Relaxed surfaces of Ta27WN40Si8Zn (R3m)

Miller indices refer to the conventional cell with roughly a = 5.9 Å, c = 83.8 Å. A slab's termination, or an adsorbate's site, needn't be the most stable one. Unless it was free, the lattice is the bulk crystal's, which may come from another functional.

A (01-12) slab (120 N, 24 Si, 81 Ta, 3 W and 3 Zn atoms), relaxed in r2SCAN with the first 120 atoms held:
231
Lattice="5.8648 0 0 0 28.1726 0 0 0 31.2443" pbc="T T F"
Ta 1.466 1.338 11.79
Ta 4.399 1.338 11.79
N 0 22.246 11.763
N 2.932 22.245 11.765
Ta 1.466 4.208 12.138
Ta 4.399 4.208 12.138
N 0 25.11 12.11
N 2.932 25.11 12.11
Zn 2.932 12.246 12.258
Ta 1.462 7.071 12.487
Ta 4.403 7.071 12.487
N 0 14.236 12.504
N 2.932 14.181 12.492
N 0 27.972 12.456
N 2.932 27.972 12.456
N 0 2.662 12.803
N 2.932 2.661 12.802
N 1.517 10.68 12.892
N 4.348 10.68 12.892
Ta 0 17.753 12.928
W 2.932 17.777 12.928
N 0 5.523 13.149
N 2.932 5.516 13.147
Ta 0 20.608 13.266
Ta 2.932 20.605 13.27
Si 1.433 14.704 13.427
Si 4.431 14.704 13.427
N 2.932 8.237 13.477
N 0 8.345 13.491
N 1.495 16.385 13.595
N 4.37 16.385 13.595
Ta 0 23.475 13.618
Ta 2.932 23.475 13.617
Si 2.932 9.879 13.71
Si 0 10.026 13.695
N 1.466 19.079 13.938
N 4.398 19.079 13.938
Ta 0 26.34 13.964
Ta 2.932 26.34 13.964
Ta 0 1.033 14.311
Ta 2.932 1.032 14.311
N 1.468 21.94 14.283
N 4.397 21.94 14.283
N 1.466 24.805 14.631
N 4.399 24.805 14.631
Ta 0 3.903 14.659
Ta 2.932 3.899 14.658
Ta 2.932 6.744 15.003
Ta 0 6.767 15
N 1.462 13.931 15.018
N 4.403 13.931 15.018
N 1.466 27.666 14.978
N 4.399 27.666 14.978
N 1.466 2.356 15.324
N 4.399 2.356 15.324
N 2.932 10.287 15.432
Ta 1.463 17.448 15.444
Ta 4.402 17.448 15.444
N 0 10.364 15.5
N 1.464 5.211 15.671
N 4.4 5.211 15.671
Ta 1.47 20.302 15.793
Ta 4.395 20.302 15.793
Si 0 14.406 15.892
Si 2.932 14.389 15.928
N 1.465 7.932 16
N 4.4 7.932 16
N 2.932 16.072 16.132
Ta 1.466 23.17 16.138
Ta 4.399 23.17 16.138
Si 1.495 9.58 16.182
Si 4.37 9.58 16.182
N 0 16.074 16.165
N 0 18.774 16.459
N 2.932 18.786 16.461
Ta 1.466 26.035 16.485
Ta 4.399 26.035 16.485
Ta 1.466 0.728 16.832
Ta 4.399 0.728 16.832
N 0 21.634 16.807
N 2.932 21.636 16.806
Ta 1.466 3.598 17.18
Ta 4.399 3.598 17.18
N 0 24.5 17.152
N 2.932 24.499 17.152
Zn 0 11.635 17.3
Ta 1.471 6.461 17.529
Ta 4.394 6.461 17.529
N 0 13.57 17.534
N 2.932 13.625 17.546
N 0 27.361 17.499
N 2.932 27.361 17.499
N 0 2.051 17.845
N 2.932 2.051 17.845
N 1.416 10.069 17.934
N 4.449 10.069 17.934
Ta 2.932 17.142 17.971
W 0 17.167 17.97
N 0 4.906 18.189
N 2.932 4.912 18.192
Ta 0 19.995 18.312
Ta 2.932 19.998 18.308
N 0 7.627 18.519
N 2.932 7.735 18.533
Si 1.499 14.094 18.47
Si 4.366 14.094 18.47
N 1.438 15.775 18.637
N 4.427 15.775 18.637
Si 2.932 9.415 18.737
Ta 0 22.864 18.66
Ta 2.932 22.864 18.66
Si 0 9.269 18.752
N 1.466 18.469 18.98
N 4.399 18.469 18.98
Ta 0 25.73 19.007
Ta 2.932 25.73 19.007
N 1.465 21.329 19.326
N 4.4 21.329 19.326
Ta 0 0.422 19.353
Ta 2.932 0.422 19.353
N 0 14.891 7.588
N 2.932 15.04 7.594
Ta 2.932 18.387 7.959
W 0 18.469 8.008
Ta 2.932 21.255 8.211
Si 1.448 15.215 8.277
Si 4.417 15.215 8.277
Ta 0 21.243 8.266
N 1.411 17.138 8.409
N 4.454 17.138 8.409
Ta 0 24.118 8.531
Ta 2.932 24.108 8.599
N 1.478 19.759 8.918
N 4.386 19.759 8.918
Ta 0 26.956 8.949
Ta 2.932 26.96 8.889
Ta 0 1.633 9.229
Ta 2.932 1.624 9.293
N 1.468 22.568 9.255
N 4.396 22.568 9.255
Ta 0 4.48 9.642
Ta 2.932 4.478 9.611
N 1.466 25.426 9.606
N 4.399 25.426 9.606
N 1.466 0.103 9.958
N 4.398 0.103 9.958
Ta 0 7.308 10.009
Ta 2.932 7.303 10.04
N 1.467 14.648 10.024
N 4.398 14.648 10.024
N 1.465 2.968 10.307
N 4.4 2.968 10.307
Ta 1.475 18.083 10.419
Ta 4.39 18.083 10.419
N 0 10.875 10.483
N 1.459 5.793 10.617
N 4.406 5.793 10.617
N 2.932 11.021 10.648
N 1.488 8.529 10.727
N 4.376 8.529 10.727
Si 2.932 15.013 10.813
Ta 1.465 20.938 10.75
Ta 4.399 20.938 10.75
Si 0 14.985 10.856
Si 1.442 10.332 11.026
Si 4.423 10.332 11.026
N 0 16.739 11.078
N 2.932 16.743 11.111
Ta 1.466 23.79 11.087
Ta 4.399 23.79 11.087
N 0 19.418 11.422
N 2.932 19.401 11.423
Ta 1.466 26.648 11.437
Ta 4.398 26.648 11.437
Ta 0 3.28 19.705
Ta 2.932 3.286 19.708
N 1.466 24.195 19.668
N 4.398 24.195 19.668
Ta 0 6.117 20.036
N 1.442 13.308 20.022
N 4.422 13.308 20.022
N 1.467 27.06 20.014
N 4.398 27.06 20.014
Ta 2.932 6.132 20.05
N 1.468 1.746 20.363
N 4.397 1.746 20.363
N 0 9.613 20.461
N 2.932 9.701 20.486
Ta 1.476 16.832 20.579
Ta 4.388 16.832 20.579
N 1.461 4.597 20.727
N 4.404 4.597 20.727
Si 0 13.996 20.686
Ta 1.462 19.689 20.892
Ta 4.403 19.689 20.892
Si 2.932 13.743 21.003
N 1.478 7.239 21.117
N 4.387 7.239 21.117
Si 1.44 8.938 21.231
Si 4.425 8.938 21.231
N 2.932 15.419 21.196
Ta 1.466 22.553 21.242
Ta 4.399 22.553 21.242
N 0 15.494 21.308
N 0 18.209 21.322
N 2.932 18.19 21.306
Ta 1.466 25.409 21.584
Ta 4.398 25.409 21.584
N 0 21.053 21.664
N 2.932 21.052 21.663
Ta 1.467 0.093 21.933
Ta 4.398 0.093 21.933
Zn 2.932 11.457 21.975
N 0 23.908 22.01
N 2.932 23.908 22.008
Ta 1.469 2.952 22.275
Ta 4.395 2.952 22.275
N 0 26.771 22.355
N 2.932 26.77 22.355
N 2.932 1.449 22.701
N 0 1.454 22.699
Ta 1.467 5.8 22.733
Ta 4.398 5.8 22.733
N 1.521 9.407 22.917
N 4.344 9.407 22.917
N 0 4.308 23.061
N 2.932 4.285 23.072
Si 2.932 8.559 23.425
N 0 7.023 23.489
N 2.932 6.955 23.735
Si 0 8.695 23.941

A (10-14) slab (120 N, 24 Si, 81 Ta, 3 W and 3 Zn atoms), relaxed in r2SCAN with the first 127 atoms held:
231
Lattice="5.8648 0 0 0 28.7766 0 0 0 31.4797" pbc="T T F"
Ta 0 6.809 11.706
Ta 2.932 6.805 11.707
Si 1.499 17.689 11.704
Si 4.366 17.689 11.704
N 0 28.169 11.76
N 2.932 28.169 11.76
Ta 1.463 23.761 11.958
Ta 4.402 23.761 11.958
N 1.464 8.389 12.196
N 4.4 8.389 12.196
Ta 0 3.999 12.386
Ta 2.932 3.999 12.387
N 0 25.365 12.439
N 2.932 25.364 12.441
N 1.416 13.732 12.613
N 4.449 13.732 12.613
Ta 1.469 20.966 12.631
Ta 4.395 20.966 12.631
N 1.466 5.594 12.872
N 4.399 5.594 12.872
Ta 0 1.194 13.066
Ta 2.932 1.194 13.066
N 0 22.575 13.114
N 2.932 22.564 13.118
N 1.466 2.791 13.55
N 4.399 2.791 13.55
Ta 1.471 10.21 13.498
Ta 4.394 10.21 13.498
N 1.471 17.523 13.464
N 4.394 17.523 13.464
Si 2.932 13.401 13.594
Si 0 13.269 13.659
Ta 0 27.166 13.745
Ta 2.932 27.166 13.745
N 0 19.918 13.758
N 2.932 19.932 13.789
N 0 11.65 14.017
N 2.932 11.756 13.992
Si 2.932 18.274 14.117
Ta 1.466 7.407 14.174
Ta 4.399 7.407 14.174
Si 0 18.27 14.157
N 1.466 28.767 14.228
N 4.399 28.767 14.228
Ta 0 24.358 14.421
Ta 2.932 24.356 14.425
N 0 8.986 14.661
N 2.932 8.992 14.661
Ta 1.466 4.597 14.855
Ta 4.399 4.597 14.855
N 1.468 25.961 14.907
N 4.397 25.961 14.907
N 0 14.255 15.129
Ta 0 21.565 15.105
W 2.932 21.587 15.096
N 2.932 14.35 15.166
N 0 6.191 15.339
N 2.932 6.192 15.339
Ta 1.466 1.792 15.534
Ta 4.399 1.792 15.534
N 1.466 23.161 15.585
N 4.398 23.161 15.585
N 0 18.122 15.94
N 2.932 18.067 15.948
N 0 3.389 16.018
N 2.932 3.389 16.018
Ta 0 10.786 15.969
Ta 2.932 10.806 15.959
Si 1.438 13.855 16.08
Si 4.427 13.855 16.08
N 1.495 20.517 16.209
N 4.37 20.517 16.209
Ta 1.466 27.763 16.213
Ta 4.399 27.763 16.213
Zn 2.932 16.172 16.407
N 1.467 12.248 16.487
N 4.398 12.248 16.487
Ta 0 8 16.644
Ta 2.932 8.005 16.642
Si 1.433 18.885 16.64
Si 4.431 18.885 16.64
N 0 0.588 16.696
N 2.932 0.587 16.696
Ta 1.47 24.957 16.895
Ta 4.395 24.957 16.895
N 1.468 9.584 17.132
N 4.397 9.584 17.132
Ta 0 5.194 17.323
Ta 2.932 5.195 17.323
N 0 26.559 17.377
N 2.932 26.56 17.375
N 1.517 14.927 17.549
N 4.348 14.927 17.549
Ta 1.463 22.161 17.568
Ta 4.402 22.161 17.568
N 1.467 6.789 17.808
N 4.398 6.789 17.808
Ta 0 2.39 18.002
Ta 2.932 2.39 18.002
N 0 23.759 18.054
N 2.932 23.771 18.051
Ta 1.462 11.406 18.434
Ta 4.403 11.406 18.434
N 1.462 18.718 18.401
N 4.403 18.718 18.401
N 1.466 3.987 18.486
N 4.398 3.987 18.486
Si 0 14.596 18.53
Si 2.932 14.465 18.596
N 0 21.127 18.725
N 2.932 21.113 18.694
Ta 0 28.361 18.681
Ta 2.932 28.361 18.682
N 0 12.951 18.929
N 2.932 12.845 18.953
Ta 1.466 8.602 19.111
Ta 4.399 8.602 19.111
Si 0 19.469 19.053
Si 2.932 19.465 19.093
N 1.466 1.185 19.165
N 4.399 1.185 19.165
Ta 0 25.551 19.362
Ta 2.932 25.553 19.357
N 0 10.188 19.598
N 2.932 10.181 19.597
Ta 1.466 5.792 19.791
Ta 4.399 5.792 19.791
Ta 0 2.92 7.587
Ta 2.932 2.929 7.596
N 1.473 12.552 7.885
N 4.392 12.552 7.885
N 1.464 4.319 8.022
N 4.4 4.319 8.022
Ta 0 0.025 8.145
Ta 2.932 0.021 8.14
Si 0 12.293 8.518
N 1.466 1.613 8.614
N 4.399 1.613 8.614
Ta 1.46 9.037 8.629
Ta 4.405 9.037 8.629
Si 2.932 12.295 8.579
N 2.932 10.353 8.847
Ta 0 25.991 8.77
Ta 2.932 25.991 8.797
N 0 10.378 8.878
Ta 1.467 6.158 9.19
Ta 4.397 6.158 9.19
N 1.466 27.602 9.307
N 4.399 27.602 9.307
Ta 0 23.199 9.488
Ta 2.932 23.198 9.478
N 0 7.716 9.676
N 2.932 7.716 9.679
Ta 1.465 3.38 9.958
Ta 4.4 3.38 9.958
N 1.468 24.784 9.982
N 4.397 24.784 9.982
W 0 20.523 10.247
Ta 2.932 20.457 10.174
N 2.932 12.984 10.272
N 0 13.164 10.308
N 0 5.015 10.405
N 2.932 5.014 10.405
Ta 1.466 0.588 10.599
Ta 4.399 0.588 10.599
N 1.48 22.018 10.66
N 4.384 22.018 10.66
Zn 0 15.139 10.896
Ta 0 9.583 11.023
Ta 2.932 9.587 11.018
N 0 2.183 11.096
N 2.932 2.183 11.096
N 2.932 17.117 11.11
Si 1.487 12.707 11.153
Si 4.377 12.707 11.153
N 0 16.989 11.172
N 1.428 19.403 11.153
N 4.437 19.403 11.153
Ta 1.466 26.566 11.264
Ta 4.399 26.566 11.264
N 1.449 11.011 11.522
N 4.416 11.011 11.522
N 1.464 27.165 19.831
N 4.401 27.165 19.831
N 2.932 15.44 20.017
N 0 15.467 19.975
W 0 22.812 20.044
Ta 2.932 22.77 20.04
N 0 7.473 20.267
N 2.932 7.472 20.268
Ta 1.466 3.009 20.513
Ta 4.399 3.009 20.513
N 1.47 24.37 20.524
N 4.394 24.37 20.524
N 0 4.593 20.733
N 2.932 4.593 20.734
N 0 19.359 20.828
N 2.932 19.385 20.845
Ta 2.932 12.129 21.009
Ta 0 12.156 20.984
Si 1.464 15.184 21.005
Si 4.401 15.184 21.005
Ta 1.465 0.226 21.195
Ta 4.4 0.226 21.195
N 1.439 21.808 21.201
N 4.426 21.808 21.201
N 0 1.781 21.445
N 2.932 1.78 21.445
N 1.463 13.495 21.441
N 4.402 13.495 21.441
Ta 0 9.306 21.476
Ta 2.932 9.274 21.472
Si 1.468 20.092 21.499
Si 4.397 20.092 21.499
N 1.466 10.73 21.821
N 4.398 10.73 21.821
Ta 1.466 26.221 21.87
Ta 4.399 26.221 21.87
N 0 27.761 22.12
N 2.932 27.759 22.119
Zn 0 16.601 22.272
Ta 1.448 23.455 22.602
Ta 4.417 23.455 22.602
N 0 25.012 22.805
N 2.932 24.984 22.795
N 1.448 19.969 23.27
N 4.417 19.969 23.27
N 2.932 22.384 23.548
Si 0 20.823 23.641
N 0 22.451 23.761
Si 2.932 20.756 23.953
